Relaxed structures from a DFT study of Mo(HCl)(NH)Cl adsorbed on Mo/N-terminated β-Mo2N(001)

They can include metastable forms and reference structures, such as a clean host or a free molecule. Learned potentials proposed many of the starting structures, and made any amorphous part.

A slab (Cl2H2Mo73N37), relaxed in rev-vdW-DF2 with the first 72 atoms held:
114
Lattice="12.0037 0 0 -3.0009 9.0027 0 0 0 27.5" pbc="T T F"
Mo 1.511 1.5 6
Mo 7.512 1.5 6
Mo -1.49 4.501 6
Mo 4.511 4.501 6
Mo 1.51 7.502 6
Mo 7.512 7.502 6
N 0.01 0 6.094
N 6.012 0 6.094
N 3.011 3.001 6.094
N 9.013 3.001 6.094
N 0.01 6.002 6.094
N 6.012 6.002 6.094
Mo 4.511 1.5 6.189
Mo 10.513 1.5 6.189
Mo 1.511 4.501 6.189
Mo 7.512 4.501 6.189
Mo -1.49 7.502 6.189
Mo 4.511 7.502 6.189
Mo 3.011 0 7.997
Mo 9.013 0 7.997
Mo 0.01 3.001 7.997
Mo 6.012 3.001 7.997
Mo 3.011 6.002 7.997
Mo 9.013 6.002 7.997
N 1.511 1.5 8.091
N 7.512 1.5 8.091
N -1.49 4.501 8.091
N 4.511 4.501 8.091
N 1.51 7.502 8.091
N 7.512 7.502 8.091
Mo 0.01 0 8.185
Mo 6.012 0 8.185
Mo 3.011 3.001 8.185
Mo 9.013 3.001 8.185
Mo 0.01 6.002 8.185
Mo 6.012 6.002 8.185
Mo 4.511 1.5 9.993
Mo 10.513 1.5 9.993
Mo 1.511 4.501 9.993
Mo 7.512 4.501 9.993
Mo -1.49 7.502 9.993
Mo 4.511 7.502 9.993
N 3.011 0 10.088
N 9.013 0 10.088
N 0.01 3.001 10.088
N 6.012 3.001 10.088
N 3.011 6.002 10.088
N 9.013 6.002 10.088
Mo 1.511 1.5 10.182
Mo 7.512 1.5 10.182
Mo -1.49 4.501 10.182
Mo 4.511 4.501 10.182
Mo 1.51 7.502 10.182
Mo 7.512 7.502 10.182
Mo 0.01 0 11.99
Mo 6.012 0 11.99
Mo 3.011 3.001 11.99
Mo 9.013 3.001 11.99
Mo 0.01 6.002 11.99
Mo 6.012 6.002 11.99
N 4.511 1.5 12.084
N 10.513 1.5 12.084
N 1.511 4.501 12.084
N 7.512 4.501 12.084
N -1.49 7.502 12.084
N 4.511 7.502 12.084
Mo 3.011 0 12.178
Mo 9.013 0 12.178
Mo 0.01 3.001 12.178
Mo 6.012 3.001 12.178
Mo 3.011 6.002 12.178
Mo 9.013 6.002 12.178
N -0.004 0.018 14.046
N 9.009 3.004 14.049
Mo 1.542 1.496 14.126
N 3.024 2.988 14.055
Mo -1.503 4.536 14.124
N -0.004 6.011 14.056
N 6.008 5.998 14.054
N 3.022 8.98 14.051
Mo 7.522 1.492 14.152
Mo 10.459 1.458 14.248
Mo 1.516 4.505 14.243
Mo 4.501 4.48 14.16
Mo 1.496 7.484 14.157
Mo 7.499 7.514 14.151
Mo 4.51 1.481 14.254
Mo 7.513 4.506 14.257
Mo -1.489 7.518 14.251
Mo 4.554 7.535 14.254
Mo 6.01 0.045 16.04
Mo 9.019 0.008 15.98
Mo 6.016 3 15.982
Mo 8.975 2.996 16.044
Mo 3.029 6.011 16.041
Mo 6.055 6.008 16.047
Mo 9.011 6.008 15.979
Mo -2.987 8.962 16.036
Mo 0.012 9.001 15.981
Mo 0.003 3.003 16.058
Mo 2.906 3.094 16.127
Mo 0.113 5.908 16.123
N 10.447 4.536 16.247
N 1.527 1.444 16.251
N 7.521 1.491 16.348
N 4.575 4.482 16.272
N 7.504 7.519 16.346
N 1.512 7.551 16.274
Mo 1.473 4.452 17.926
N 0.139 3.135 18.074
Cl 3.126 6.112 18.544
H -0.382 2.626 18.792
Cl 1.358 4.24 20.621
H 2.256 5.143 20.881

A slab (Cl2H2Mo73N37), relaxed in rev-vdW-DF2 with the first 72 atoms held:
114
Lattice="12.0037 0 0 -3.0009 9.0027 0 0 0 27.5" pbc="T T F"
Mo 1.511 1.5 6
Mo 7.512 1.5 6
Mo -1.49 4.501 6
Mo 4.511 4.501 6
Mo 1.51 7.502 6
Mo 7.512 7.502 6
N 0.01 0 6.094
N 6.012 0 6.094
N 3.011 3.001 6.094
N 9.013 3.001 6.094
N 0.01 6.002 6.094
N 6.012 6.002 6.094
Mo 4.511 1.5 6.189
Mo 10.513 1.5 6.189
Mo 1.511 4.501 6.189
Mo 7.512 4.501 6.189
Mo -1.49 7.502 6.189
Mo 4.511 7.502 6.189
Mo 3.011 0 7.997
Mo 9.013 0 7.997
Mo 0.01 3.001 7.997
Mo 6.012 3.001 7.997
Mo 3.011 6.002 7.997
Mo 9.013 6.002 7.997
N 1.511 1.5 8.091
N 7.512 1.5 8.091
N -1.49 4.501 8.091
N 4.511 4.501 8.091
N 1.51 7.502 8.091
N 7.512 7.502 8.091
Mo 0.01 0 8.185
Mo 6.012 0 8.185
Mo 3.011 3.001 8.185
Mo 9.013 3.001 8.185
Mo 0.01 6.002 8.185
Mo 6.012 6.002 8.185
Mo 4.511 1.5 9.993
Mo 10.513 1.5 9.993
Mo 1.511 4.501 9.993
Mo 7.512 4.501 9.993
Mo -1.49 7.502 9.993
Mo 4.511 7.502 9.993
N 3.011 0 10.088
N 9.013 0 10.088
N 0.01 3.001 10.088
N 6.012 3.001 10.088
N 3.011 6.002 10.088
N 9.013 6.002 10.088
Mo 1.511 1.5 10.182
Mo 7.512 1.5 10.182
Mo -1.49 4.501 10.182
Mo 4.511 4.501 10.182
Mo 1.51 7.502 10.182
Mo 7.512 7.502 10.182
Mo 0.01 0 11.99
Mo 6.012 0 11.99
Mo 3.011 3.001 11.99
Mo 9.013 3.001 11.99
Mo 0.01 6.002 11.99
Mo 6.012 6.002 11.99
N 4.511 1.5 12.084
N 10.513 1.5 12.084
N 1.511 4.501 12.084
N 7.512 4.501 12.084
N -1.49 7.502 12.084
N 4.511 7.502 12.084
Mo 3.011 0 12.178
Mo 9.013 0 12.178
Mo 0.01 3.001 12.178
Mo 6.012 3.001 12.178
Mo 3.011 6.002 12.178
Mo 9.013 6.002 12.178
N 3.019 2.996 14.042
N 0.011 6.002 14.027
N 3.03 8.987 14.042
N 0.003 0.012 14.061
N 9.009 2.998 14.058
Mo -1.468 4.506 14.146
Mo 4.515 4.481 14.111
N 6.016 5.999 14.054
Mo 1.495 7.51 14.052
Mo 1.505 1.539 14.169
Mo 4.524 1.48 14.249
Mo 7.524 1.485 14.161
Mo 7.5 7.51 14.168
Mo 4.581 7.553 14.233
Mo 10.489 1.474 14.255
Mo 1.468 4.476 14.251
Mo 7.503 4.489 14.266
Mo -1.483 7.513 14.252
Mo 6.047 0.028 16.038
Mo 6.02 2.999 15.974
Mo 8.998 6.001 15.972
Mo 0.023 8.987 15.954
Mo 6.019 8.995 15.989
Mo 2.963 2.98 16.103
Mo 9.001 2.989 16.053
Mo 0.1 3.08 16.071
Mo 6.042 6.016 16.053
Mo -2.974 8.963 16.051
N 4.572 4.481 16.221
Mo 0.01 5.933 16.17
Mo 2.906 5.906 16.153
N 1.527 7.547 16.165
N 1.49 1.444 16.302
N 10.456 4.486 16.275
N 7.538 1.491 16.353
N 7.514 7.51 16.36
Mo 1.722 4.76 17.989
N 0.229 5.922 18.172
Cl 3.189 2.916 18.621
H -0.315 6.288 18.957
Cl 2.327 5.562 20.465
H 3.126 4.566 20.726

A slab (Cl2H2Mo73N37), relaxed in rev-vdW-DF2 with the first 72 atoms held:
114
Lattice="12.0037 0 0 -3.0009 9.0027 0 0 0 27.5" pbc="T T F"
Mo 1.511 1.5 6
Mo 7.512 1.5 6
Mo -1.49 4.501 6
Mo 4.511 4.501 6
Mo 1.51 7.502 6
Mo 7.512 7.502 6
N 0.01 0 6.094
N 6.012 0 6.094
N 3.011 3.001 6.094
N 9.013 3.001 6.094
N 0.01 6.002 6.094
N 6.012 6.002 6.094
Mo 4.511 1.5 6.189
Mo 10.513 1.5 6.189
Mo 1.511 4.501 6.189
Mo 7.512 4.501 6.189
Mo -1.49 7.502 6.189
Mo 4.511 7.502 6.189
Mo 3.011 0 7.997
Mo 9.013 0 7.997
Mo 0.01 3.001 7.997
Mo 6.012 3.001 7.997
Mo 3.011 6.002 7.997
Mo 9.013 6.002 7.997
N 1.511 1.5 8.091
N 7.512 1.5 8.091
N -1.49 4.501 8.091
N 4.511 4.501 8.091
N 1.51 7.502 8.091
N 7.512 7.502 8.091
Mo 0.01 0 8.185
Mo 6.012 0 8.185
Mo 3.011 3.001 8.185
Mo 9.013 3.001 8.185
Mo 0.01 6.002 8.185
Mo 6.012 6.002 8.185
Mo 4.511 1.5 9.993
Mo 10.513 1.5 9.993
Mo 1.511 4.501 9.993
Mo 7.512 4.501 9.993
Mo -1.49 7.502 9.993
Mo 4.511 7.502 9.993
N 3.011 0 10.088
N 9.013 0 10.088
N 0.01 3.001 10.088
N 6.012 3.001 10.088
N 3.011 6.002 10.088
N 9.013 6.002 10.088
Mo 1.511 1.5 10.182
Mo 7.512 1.5 10.182
Mo -1.49 4.501 10.182
Mo 4.511 4.501 10.182
Mo 1.51 7.502 10.182
Mo 7.512 7.502 10.182
Mo 0.01 0 11.99
Mo 6.012 0 11.99
Mo 3.011 3.001 11.99
Mo 9.013 3.001 11.99
Mo 0.01 6.002 11.99
Mo 6.012 6.002 11.99
N 4.511 1.5 12.084
N 10.513 1.5 12.084
N 1.511 4.501 12.084
N 7.512 4.501 12.084
N -1.49 7.502 12.084
N 4.511 7.502 12.084
Mo 3.011 0 12.178
Mo 9.013 0 12.178
Mo 0.01 3.001 12.178
Mo 6.012 3.001 12.178
Mo 3.011 6.002 12.178
Mo 9.013 6.002 12.178
N 6.013 0.014 14.047
N 3.008 3.014 14.044
N 0.012 6.003 14.043
N 6.017 5.99 14.043
Mo 1.444 7.572 14.045
N 0.015 0.007 14.051
N 9.031 2.986 14.068
Mo 4.503 4.522 14.12
Mo 7.501 7.499 14.114
Mo 1.523 1.534 14.18
Mo 7.551 1.463 14.187
Mo 1.457 4.428 14.245
Mo -1.469 4.479 14.165
Mo 4.581 7.565 14.229
Mo 4.503 1.513 14.279
Mo 10.558 1.521 14.256
Mo 7.515 4.486 14.254
Mo -1.494 7.499 14.257
Mo 6.021 0.008 16.037
Mo 0.003 2.984 15.996
Mo 6.087 2.989 15.976
Mo -0.024 5.975 16.037
Mo 9.03 5.951 15.969
Mo 2.908 6.057 16.008
Mo -2.954 8.987 16.044
Mo -0.013 9.001 15.975
Mo 2.997 2.945 16.137
Mo 8.994 2.983 16.059
Mo 5.994 6.074 16.137
Mo 5.927 8.837 16.105
N 4.62 4.39 16.247
N 7.646 7.469 16.236
N 1.441 7.563 16.195
N 1.477 1.488 16.349
N 7.546 1.45 16.371
N -1.481 4.458 16.353
H 2.325 5.721 17.688
N 5.386 7.301 17.701
Mo 4.178 5.64 17.98
H 5.978 7.511 18.521
Cl 3.245 3.246 18.591
Cl 3.656 6.404 20.121

A slab (Cl2H2Mo73N37), relaxed in rev-vdW-DF2 with the first 72 atoms held:
114
Lattice="12.0037 0 0 -3.0009 9.0027 0 0 0 27.5" pbc="T T F"
Mo 1.511 1.5 6
Mo 7.512 1.5 6
Mo -1.49 4.501 6
Mo 4.511 4.501 6
Mo 1.51 7.502 6
Mo 7.512 7.502 6
N 0.01 0 6.094
N 6.012 0 6.094
N 3.011 3.001 6.094
N 9.013 3.001 6.094
N 0.01 6.002 6.094
N 6.012 6.002 6.094
Mo 4.511 1.5 6.189
Mo 10.513 1.5 6.189
Mo 1.511 4.501 6.189
Mo 7.512 4.501 6.189
Mo -1.49 7.502 6.189
Mo 4.511 7.502 6.189
Mo 3.011 0 7.997
Mo 9.013 0 7.997
Mo 0.01 3.001 7.997
Mo 6.012 3.001 7.997
Mo 3.011 6.002 7.997
Mo 9.013 6.002 7.997
N 1.511 1.5 8.091
N 7.512 1.5 8.091
N -1.49 4.501 8.091
N 4.511 4.501 8.091
N 1.51 7.502 8.091
N 7.512 7.502 8.091
Mo 0.01 0 8.185
Mo 6.012 0 8.185
Mo 3.011 3.001 8.185
Mo 9.013 3.001 8.185
Mo 0.01 6.002 8.185
Mo 6.012 6.002 8.185
Mo 4.511 1.5 9.993
Mo 10.513 1.5 9.993
Mo 1.511 4.501 9.993
Mo 7.512 4.501 9.993
Mo -1.49 7.502 9.993
Mo 4.511 7.502 9.993
N 3.011 0 10.088
N 9.013 0 10.088
N 0.01 3.001 10.088
N 6.012 3.001 10.088
N 3.011 6.002 10.088
N 9.013 6.002 10.088
Mo 1.511 1.5 10.182
Mo 7.512 1.5 10.182
Mo -1.49 4.501 10.182
Mo 4.511 4.501 10.182
Mo 1.51 7.502 10.182
Mo 7.512 7.502 10.182
Mo 0.01 0 11.99
Mo 6.012 0 11.99
Mo 3.011 3.001 11.99
Mo 9.013 3.001 11.99
Mo 0.01 6.002 11.99
Mo 6.012 6.002 11.99
N 4.511 1.5 12.084
N 10.513 1.5 12.084
N 1.511 4.501 12.084
N 7.512 4.501 12.084
N -1.49 7.502 12.084
N 4.511 7.502 12.084
Mo 3.011 0 12.178
Mo 9.013 0 12.178
Mo 0.01 3.001 12.178
Mo 6.012 3.001 12.178
Mo 3.011 6.002 12.178
Mo 9.013 6.002 12.178
N 3.011 3.002 14.027
N 6.03 5.99 14.043
N 3.021 8.999 14.037
N 0.006 0 14.058
Mo 1.516 1.524 14.148
Mo 7.506 1.481 14.135
N 9.018 2.998 14.057
Mo 4.5 4.498 14.087
N 0.001 6.013 14.054
Mo 1.522 7.518 14.136
Mo 4.496 1.494 14.25
Mo -1.498 4.509 14.163
Mo 7.567 4.539 14.244
Mo 7.521 7.492 14.16
Mo 10.508 1.494 14.268
Mo 1.523 4.514 14.256
Mo -1.517 7.477 14.26
Mo 4.521 7.482 14.255
Mo 3.09 0.067 16.031
Mo 0.001 2.999 15.973
Mo 0.02 5.957 16.043
Mo 3.022 5.999 15.962
Mo 6.039 6.021 16.036
Mo 9.018 5.997 15.981
Mo 6.027 9.002 15.978
Mo 5.978 0.017 16.119
Mo 5.901 2.892 16.088
Mo 9.04 3.015 16.053
Mo 8.995 8.994 16.051
Mo 3.035 2.934 16.177
N 4.529 4.55 16.202
N 1.497 7.457 16.248
N 1.458 1.491 16.272
N 7.579 1.494 16.25
N -1.49 4.509 16.356
N 7.533 7.49 16.352
H 3.464 0.344 17.835
Mo 4.712 1.768 18.108
N 3.203 2.878 18.191
Cl 3.134 8.783 18.562
H 2.623 3.185 18.98
Cl 5.995 2.884 19.7

A slab (Cl2H2Mo73N37), relaxed in rev-vdW-DF2 with the first 72 atoms held:
114
Lattice="12.0037 0 0 -3.0009 9.0027 0 0 0 27.5" pbc="T T F"
Mo 1.511 1.5 6
Mo 7.512 1.5 6
Mo -1.49 4.501 6
Mo 4.511 4.501 6
Mo 1.51 7.502 6
Mo 7.512 7.502 6
N 0.01 0 6.094
N 6.012 0 6.094
N 3.011 3.001 6.094
N 9.013 3.001 6.094
N 0.01 6.002 6.094
N 6.012 6.002 6.094
Mo 4.511 1.5 6.189
Mo 10.513 1.5 6.189
Mo 1.511 4.501 6.189
Mo 7.512 4.501 6.189
Mo -1.49 7.502 6.189
Mo 4.511 7.502 6.189
Mo 3.011 0 7.997
Mo 9.013 0 7.997
Mo 0.01 3.001 7.997
Mo 6.012 3.001 7.997
Mo 3.011 6.002 7.997
Mo 9.013 6.002 7.997
N 1.511 1.5 8.091
N 7.512 1.5 8.091
N -1.49 4.501 8.091
N 4.511 4.501 8.091
N 1.51 7.502 8.091
N 7.512 7.502 8.091
Mo 0.01 0 8.185
Mo 6.012 0 8.185
Mo 3.011 3.001 8.185
Mo 9.013 3.001 8.185
Mo 0.01 6.002 8.185
Mo 6.012 6.002 8.185
Mo 4.511 1.5 9.993
Mo 10.513 1.5 9.993
Mo 1.511 4.501 9.993
Mo 7.512 4.501 9.993
Mo -1.49 7.502 9.993
Mo 4.511 7.502 9.993
N 3.011 0 10.088
N 9.013 0 10.088
N 0.01 3.001 10.088
N 6.012 3.001 10.088
N 3.011 6.002 10.088
N 9.013 6.002 10.088
Mo 1.511 1.5 10.182
Mo 7.512 1.5 10.182
Mo -1.49 4.501 10.182
Mo 4.511 4.501 10.182
Mo 1.51 7.502 10.182
Mo 7.512 7.502 10.182
Mo 0.01 0 11.99
Mo 6.012 0 11.99
Mo 3.011 3.001 11.99
Mo 9.013 3.001 11.99
Mo 0.01 6.002 11.99
Mo 6.012 6.002 11.99
N 4.511 1.5 12.084
N 10.513 1.5 12.084
N 1.511 4.501 12.084
N 7.512 4.501 12.084
N -1.49 7.502 12.084
N 4.511 7.502 12.084
Mo 3.011 0 12.178
Mo 9.013 0 12.178
Mo 0.01 3.001 12.178
Mo 6.012 3.001 12.178
Mo 3.011 6.002 12.178
Mo 9.013 6.002 12.178
N 3.02 3.012 14.043
N 6.017 5.993 14.02
N 0.014 0.01 14.062
N 6.009 0.001 14.051
N 9.016 2.996 14.07
Mo 4.503 4.527 14.084
N 0.003 6.006 14.053
Mo 7.487 7.478 14.149
Mo 1.446 7.562 14.072
Mo 1.523 1.533 14.18
Mo 7.538 1.466 14.171
Mo 1.478 4.443 14.217
Mo -1.481 4.492 14.169
Mo 4.487 1.481 14.271
Mo 10.515 1.497 14.267
Mo 7.506 4.516 14.273
Mo -1.487 7.522 14.258
Mo 4.554 7.506 14.251
Mo 6.062 2.941 15.941
Mo 9.04 0.011 15.978
Mo -0.003 3.008 16.011
Mo 0.019 5.945 16.046
Mo 9.037 5.998 15.966
Mo 0.018 8.977 15.994
Mo 3.04 8.982 16.036
Mo 9.008 8.978 16.049
Mo 2.914 2.926 16.115
Mo 8.988 2.994 16.059
Mo 2.993 6.04 16.09
N 4.615 4.308 16.194
Mo 6.009 6.101 16.174
N 1.445 1.435 16.34
N 10.484 4.482 16.347
H 1.467 4.582 16.335
N 1.484 7.524 16.261
N 7.544 7.504 16.309
N 7.559 1.436 16.373
Mo 4.014 5.296 18.106
N 5.766 6.028 18.163
Cl 3.094 3.072 18.625
H 6.393 6.053 18.975
Cl 2.985 6.204 19.959
